Relaxed crystal structures

Ba2In2Se5 (Pbca), relaxed in r2SCAN:
{"group": "Pbca", "cell": {"a": 12.368, "b": 13.8, "c": 13.324}, "sites": [["Ba", "8c", 0.0031, 0.1931, 0.0281], ["Ba", "8c", 0.2505, 0.6898, 0.7462], ["In", "8c", 0.0597, 0.5508, 0.1979], ["In", "8c", 0.2266, 0.0281, 0.4655], ["Se", "8c", 0.0035, 0.7261, 0.2193], ["Se", "8c", 0.0686, 0.5719, 0.8905], ["Se", "8c", 0.091, 0.0252, 0.8781], ["Se", "8c", 0.2368, 0.0416, 0.1449], ["Se", "8c", 0.2401, 0.2117, 0.4883]]}

Na2Sn2Se5 (Pbca), relaxed in r2SCAN:
{"group": "Pbca", "cell": {"a": 11.737, "b": 14.174, "c": 12.514}, "sites": [["Na", "8c", 0.0029, 0.2392, 0.0011], ["Na", "8c", 0.2514, 0.7171, 0.7469], ["Sn", "8c", 0.0531, 0.0505, 0.2802], ["Sn", "8c", 0.2381, 0.5258, 0.0311], ["Se", "8c", -0.0002, 0.2167, 0.2523], ["Se", "8c", 0.0729, 0.0669, 0.6181], ["Se", "8c", 0.0903, 0.5571, 0.6189], ["Se", "8c", 0.2434, 0.6983, 0.0042], ["Se", "8c", 0.2438, 0.5658, 0.3565]]}

Sr2Ga2S5 (Pbca), relaxed in r2SCAN:
{"group": "Pbca", "cell": {"a": 11.202, "b": 12.569, "c": 12.065}, "sites": [["Sr", "8c", -0.0005, 0.1972, 0.0236], ["Sr", "8c", 0.2478, 0.191, 0.7455], ["Ga", "8c", 0.06, 0.5485, 0.2039], ["Ga", "8c", 0.2245, 0.0273, 0.4633], ["S", "8c", 0.0067, 0.7181, 0.2235], ["S", "8c", 0.0709, 0.5635, 0.8834], ["S", "8c", 0.0964, 0.0243, 0.8788], ["S", "8c", 0.2355, 0.2045, 0.4851], ["S", "8c", 0.2484, 0.0396, 0.1375]]}

Ca2Ga2O5 (Pbca), relaxed in r2SCAN:
{"group": "Pbca", "cell": {"a": 9.147, "b": 10.466, "c": 9.516}, "sites": [["Ca", "8c", 0.0003, 0.2522, 0.0025], ["Ca", "8c", 0.2454, 0.2303, 0.2527], ["Ga", "8c", 0.03, 0.0275, 0.7403], ["Ga", "8c", 0.2436, 0.5037, 0.9779], ["O", "8c", 0.0141, 0.6966, 0.7363], ["O", "8c", 0.0909, 0.0681, 0.3727], ["O", "8c", 0.0955, 0.5708, 0.3902], ["O", "8c", 0.2097, 0.0625, 0.6521], ["O", "8c", 0.2512, 0.6789, 0.9939]]}

Ca2Ga2S5 (Pbca), relaxed in r2SCAN:
{"group": "Pbca", "cell": {"a": 10.912, "b": 12.457, "c": 11.615}, "sites": [["Ca", "8c", 0.0009, 0.2285, 0.0105], ["Ca", "8c", 0.253, 0.1982, 0.7515], ["Ga", "8c", 0.0527, 0.538, 0.2165], ["Ga", "8c", 0.2374, 0.0184, 0.4722], ["S", "8c", 0.0018, 0.7108, 0.2377], ["S", "8c", 0.076, 0.5691, 0.8883], ["S", "8c", 0.0904, 0.0513, 0.8863], ["S", "8c", 0.2446, 0.1989, 0.4887], ["S", "8c", 0.249, 0.0401, 0.1551]]}
